Relaxed structures: F-43m InSb(110) on P213 OsSi(110)

1 cell of InSb(110) on 1 of OsSi(110), with [1-10] along [001]; the film is strained by +2.8% and +2.8% in the plane and −1.9% along its normal. The learned potential PET-MAD placed the film on the substrate, for up to three pairs of terminations. DFT then relaxed up to 6 Å on each side of the interface, with the rest of the substrate held and the rest of the film rigid, and the same atoms of each slab alone.

The strained slab of F-43m InSb(110) alone (10 In and 10 Sb atoms), relaxed in r2SCAN+rVV10:
20
Lattice="4.7442 0 0 0 6.7093 0 0 0 34.56" pbc="T T F"
Sb 0.589 3.889 6.865
In 2.961 5.23 7.674
In 0.595 2.396 9.293
Sb 2.966 0.763 9.374
Sb 0.596 4.067 11.621
In 2.97 5.699 11.62
Sb 2.968 0.712 13.885
In 0.597 2.344 13.884
Sb 0.596 4.067 16.148
In 2.97 5.699 16.148
Sb 2.968 0.712 18.412
In 0.597 2.344 18.412
Sb 0.596 4.067 20.676
In 2.97 5.699 20.675
Sb 2.968 0.712 22.939
In 0.597 2.344 22.939
Sb 0.601 4.117 25.182
In 2.976 5.738 25.251
In 0.59 1.877 26.876
Sb 2.962 0.544 27.674
